Relaxed surfaces of HfTi5C4 (C2/m)

Miller indices refer to the conventional cell with roughly a = 13.5 Å, b = 3.1 Å, c = 6.2 Å, beta = 104.8°. A slab's termination, or an adsorbate's site, needn't be the most stable one. Unless it was free, the lattice is the bulk crystal's, which may come from another functional.

A (100) slab (8 C, 2 Hf and 10 Ti atoms), relaxed in RPBE:
20
Lattice="3.1583 0 0 0 6.2663 0 0 0 26.1399" pbc="T T F"
C 0 2.829 7.464
Ti 1.579 1.392 7.665
Ti 1.579 4.255 7.68
Ti 0 5.963 9.738
C 1.579 1.169 9.758
Hf 0 2.818 9.801
C 1.579 4.459 9.788
Ti 1.579 4.283 11.942
Ti 1.579 1.351 11.97
C 0 2.849 12.064
C 1.579 1.097 14.076
Ti 0 2.595 14.17
Ti 0 5.929 14.198
Hf 1.579 1.128 16.339
C 0 2.776 16.382
Ti 1.579 4.25 16.402
C 0 5.753 16.352
Ti 0 2.554 18.475
Ti 0 5.957 18.46
C 1.579 1.117 18.676

A (100) slab with N added as an adsorbate (16 C, 4 Hf, 1 N and 20 Ti atoms), relaxed in RPBE with the first 26 atoms held:
41
Lattice="-6.3166 0 0 -3.1583 -6.2663 0 0 0 26.1399" pbc="T T F"
C -6.317 -3.437 6.214
C -3.158 -3.437 6.214
Ti -7.896 -4.875 6.415
Ti -4.737 -4.875 6.415
Ti -4.737 -2.011 6.43
Ti -1.579 -2.011 6.43
C -7.896 -5.097 8.508
C -4.737 -5.097 8.508
C -4.737 -1.807 8.538
C -1.579 -1.807 8.538
Ti -6.317 -0.304 8.488
Ti -3.158 -0.304 8.488
Hf -6.317 -3.448 8.551
Hf -3.158 -3.448 8.551
Ti -7.896 -4.915 10.72
Ti -4.737 -4.915 10.72
Ti -4.737 -1.983 10.692
Ti -1.579 -1.983 10.692
C -6.317 -3.418 10.814
C -3.158 -3.418 10.814
C -7.896 -5.169 12.826
C -4.737 -5.169 12.826
Ti -6.317 -3.672 12.92
Ti -3.158 -3.672 12.92
Ti -6.317 -0.337 12.948
Ti -3.158 -0.337 12.948
Hf -4.738 -5.157 15.095
Hf -7.896 -5.12 15.093
C -6.312 -3.49 15.127
C -3.163 -3.49 15.127
C -6.311 -0.514 15.098
C -3.164 -0.514 15.098
Ti -4.738 -2.017 15.23
Ti -1.579 -2.015 15.158
Ti -6.216 -3.659 17.225
Ti -3.26 -3.658 17.225
Ti -6.216 -0.356 17.215
Ti -3.259 -0.356 17.215
N -4.738 -2.008 17.326
C -4.737 -5.163 17.429
C -7.896 -5.131 17.432

A (100) slab with C2HfTi9 beyond the crystal's formula (6 C, 2 Hf and 14 Ti atoms), relaxed in r2SCAN:
22
Lattice="3.1316 0 0 0 6.2173 0 0 0 30.2265" pbc="T T F"
Ti 0 5.882 8.041
Ti 0 2.784 8.117
Ti 1.566 1.174 9.734
Ti 1.566 4.382 9.752
C 1.566 1.139 11.842
Hf 0 2.775 11.869
C 1.566 4.402 11.876
Ti 0 5.893 11.943
Ti 1.566 1.32 14.039
Ti 1.566 4.218 14.023
C 0 2.798 14.096
C 1.566 1.083 16.13
Ti 0 2.56 16.188
Ti 0 5.88 16.203
Ti 1.566 4.205 18.284
Hf 1.566 1.105 18.357
C 0 2.741 18.385
C 0 5.696 18.35
Ti 0 2.706 20.492
Ti 0 5.716 20.475
Ti 1.566 1.097 22.11
Ti 1.566 4.216 22.186

A (100) slab with Hf2Ti6 beyond the crystal's formula (4 C, 3 Hf and 11 Ti atoms), relaxed in r2SCAN:
18
Lattice="3.1316 0 0 0 6.2173 0 0 0 28.0219" pbc="T T F"
Hf 0 6.127 7.938
Ti 0 2.898 8.08
Ti 1.566 4.499 9.677
Ti 1.566 1.405 9.857
C 1.566 4.506 11.742
Ti 0 3.048 11.873
Ti 0 5.966 11.877
Ti 1.566 1.398 14.011
C 0 2.866 14.012
Hf 1.566 4.507 14.011
C 0 6.147 14.01
Ti 0 3.047 16.145
Ti 0 5.965 16.149
C 1.566 4.507 16.279
Ti 1.566 1.39 18.165
Ti 1.566 4.514 18.345
Ti 0 6.115 19.942
Hf 0 2.886 20.084

A (100) slab with HfTi beyond the crystal's formula (8 C, 3 Hf and 11 Ti atoms), relaxed in r2SCAN:
22
Lattice="3.1316 0 0 0 6.2173 0 0 0 28.0219" pbc="T T F"
C 1.566 1.654 7.528
Hf 0 0.072 7.567
Ti 0 2.996 7.814
Ti 1.566 1.43 9.737
Ti 1.566 4.763 9.693
C 0 6.201 9.739
C 1.566 4.478 11.748
Ti 0 5.977 11.835
Ti 0 3.059 11.87
Ti 1.566 1.398 14.011
C 0 2.868 13.982
Hf 1.566 4.507 14.011
C 0 6.145 14.04
Ti 0 3.036 16.187
Ti 0 5.954 16.152
C 1.566 4.535 16.273
Ti 1.566 1.366 18.285
C 0 2.812 18.283
Ti 1.566 4.25 18.329
Ti 0 6.017 20.208
C 1.566 1.141 20.494
Hf 0 2.724 20.454

A (100) slab with C2HfTi5 beyond the crystal's formula (14 C, 4 Hf and 20 Ti atoms), relaxed in r2SCAN:
38
Lattice="6.2173 0 0 0 6.2633 0 0 0 26.0362" pbc="T T F"
C 2.797 3.147 7.428
C 2.797 6.253 7.431
Ti 1.442 4.699 7.513
Ti 4.203 1.569 7.645
Ti 1.346 1.569 7.665
Ti 4.262 4.698 7.69
Ti 5.843 0.078 9.677
C 1.152 1.565 9.726
Ti 5.842 3.056 9.681
Hf 2.795 0.009 9.754
C 4.38 1.568 9.759
Hf 2.793 3.125 9.756
C 4.47 4.699 9.755
Ti 1.304 1.549 11.898
Ti 4.215 1.565 11.897
Ti 4.251 4.702 11.869
C 2.786 3.14 12.01
Ti 1.333 4.719 11.997
C 2.803 6.255 12.014
C 1.077 1.575 14.022
Ti 2.547 3.11 14.04
C 1.094 4.689 14.026
Ti 2.577 0.017 14.138
Ti 5.883 0.001 14.139
Ti 5.847 3.127 14.167
C 2.729 0 16.31
Hf 1.085 1.557 16.282
C 5.628 3.131 16.281
Hf 1.088 4.704 16.28
C 5.718 6.261 16.277
Ti 4.255 1.488 16.359
Ti 4.256 4.773 16.355
Ti 5.836 3.131 18.346
Ti 2.534 6.26 18.372
Ti 5.895 6.261 18.391
Ti 2.438 3.13 18.523
C 1.083 1.576 18.605
C 1.084 4.682 18.608

A (100) slab (8 C, 2 Hf and 10 Ti atoms), relaxed in r2SCAN:
20
Lattice="3.1316 0 0 0 6.2173 0 0 0 26.0362" pbc="T T F"
C 0 2.792 7.468
Ti 1.566 1.365 7.659
Ti 1.566 4.209 7.676
C 1.566 1.146 9.734
Ti 0 5.9 9.715
Hf 0 2.78 9.78
C 1.566 4.407 9.767
Ti 1.566 1.321 11.928
Ti 1.566 4.234 11.904
C 0 2.809 12.021
C 1.566 1.071 14.015
Ti 0 2.56 14.108
Ti 0 5.864 14.132
Hf 1.566 1.101 16.256
C 0 2.735 16.302
Ti 1.566 4.198 16.321
C 0 5.691 16.269
Ti 0 2.516 18.377
Ti 0 5.889 18.36
C 1.566 1.088 18.569

A (100) slab with C2Hf3Ti7 beyond the crystal's formula (14 C, 6 Hf and 22 Ti atoms), relaxed in r2SCAN:
42
Lattice="3.1316 0 0 0 12.4345 0 0 0 28.0219" pbc="T T F"
Hf 0 0.072 7.635
Hf 0 6.307 7.56
C 1.566 7.883 7.56
Ti 0 3.095 7.823
Ti 0 9.223 7.889
Ti 1.566 1.506 9.644
Ti 1.566 4.677 9.657
C 0 6.157 9.729
Ti 1.566 11.051 9.683
C 0 0.041 9.792
Ti 1.566 7.602 9.757
C 1.566 4.441 11.748
C 1.566 10.731 11.747
Ti 0 5.934 11.816
Ti 0 9.304 11.836
Ti 0 3.024 11.887
Ti 0 12.222 11.852
C 0 9.085 13.949
C 0 2.869 14.012
Hf 1.566 4.507 14.011
C 0 6.144 14.01
Ti 1.566 7.615 13.956
Hf 1.566 10.724 14.011
Ti 1.566 1.398 14.066
C 0 12.363 14.073
Ti 0 5.989 16.135
Ti 0 3.079 16.206
Ti 0 9.225 16.17
Ti 0 12.144 16.186
C 1.566 4.572 16.274
C 1.566 10.716 16.275
C 0 8.972 18.23
Ti 1.566 1.411 18.265
C 0 2.856 18.293
Ti 1.566 10.397 18.339
Ti 1.566 4.336 18.364
Ti 1.566 7.507 18.378
Ti 0 12.225 20.133
Ti 0 5.918 20.199
Hf 0 8.941 20.387
C 1.566 1.13 20.462
Hf 0 2.706 20.462

A (100) slab with C2Hf2Ti2 beyond the crystal's formula (18 C, 6 Hf and 22 Ti atoms), relaxed in r2SCAN:
46
Lattice="3.1316 0 0 0 12.4345 0 0 0 28.0973" pbc="T T F"
C 0 2.833 7.517
Ti 1.566 1.412 7.637
Hf 1.566 4.468 7.589
C 0 6.175 7.582
Hf 1.566 10.8 7.569
C 0 12.298 7.564
Ti 1.566 7.466 7.835
Ti 0 3.016 9.726
Ti 0 9.256 9.74
C 1.566 10.715 9.743
Ti 0 12.131 9.749
C 1.566 4.455 9.773
Ti 0 5.903 9.795
C 0 2.749 11.797
C 0 9.001 11.789
Ti 1.566 1.341 11.918
Ti 1.566 4.243 11.877
Ti 1.566 7.579 11.899
Ti 1.566 10.497 11.871
C 1.566 1.156 14.03
Hf 0 2.796 14.049
Ti 0 5.901 14.02
C 1.566 7.374 14.015
Hf 0 9.013 14.049
C 1.566 4.435 14.068
C 1.566 10.652 14.082
Ti 0 12.125 14.078
Ti 1.566 1.349 16.221
Ti 1.566 4.25 16.18
Ti 1.566 7.529 16.226
Ti 1.566 10.447 16.198
C 0 2.842 16.301
C 0 9.025 16.308
C 1.566 1.136 18.324
Ti 0 5.895 18.348
Ti 0 12.123 18.302
Ti 0 2.576 18.372
C 1.566 7.311 18.354
Ti 0 8.77 18.357
Ti 1.566 10.56 20.262
Hf 1.566 1.123 20.509
Ti 1.566 4.18 20.461
C 0 5.728 20.534
Hf 1.566 7.226 20.528
C 0 11.851 20.515
C 0 2.758 20.58

A (100) slab with Hf2 beyond the crystal's formula (16 C, 6 Hf and 20 Ti atoms), relaxed in r2SCAN:
42
Lattice="3.1316 0 0 0 12.4345 0 0 0 28.0973" pbc="T T F"
C 0 2.881 7.554
Hf 1.566 4.385 7.595
Hf 1.566 10.838 7.574
C 0 12.323 7.635
Ti 1.566 1.394 7.783
Ti 0 9.168 9.742
C 1.566 10.606 9.715
Ti 0 3.04 9.76
C 1.566 4.514 9.756
Ti 0 12.077 9.83
Ti 0 5.915 9.861
C 0 2.777 11.81
C 0 8.971 11.784
Ti 1.566 1.361 11.877
Ti 1.566 4.274 11.891
Ti 1.566 7.552 11.929
Ti 1.566 10.462 11.853
C 1.566 1.156 14.011
Hf 0 2.796 14.049
C 1.566 7.372 14.043
Hf 0 9.013 14.049
Ti 0 12.123 14.018
C 1.566 4.436 14.086
Ti 0 5.903 14.079
C 1.566 10.654 14.054
Ti 1.566 1.318 16.206
Ti 1.566 4.23 16.22
Ti 1.566 7.564 16.244
Ti 1.566 10.474 16.168
C 0 2.814 16.287
C 0 9.055 16.314
Ti 0 12.111 18.236
C 1.566 1.077 18.341
Ti 0 2.552 18.338
Ti 0 5.949 18.268
C 1.566 7.42 18.382
Ti 0 8.858 18.356
Ti 1.566 4.198 20.314
Hf 1.566 1.206 20.503
C 0 2.711 20.543
C 0 5.703 20.462
Hf 1.566 7.188 20.523
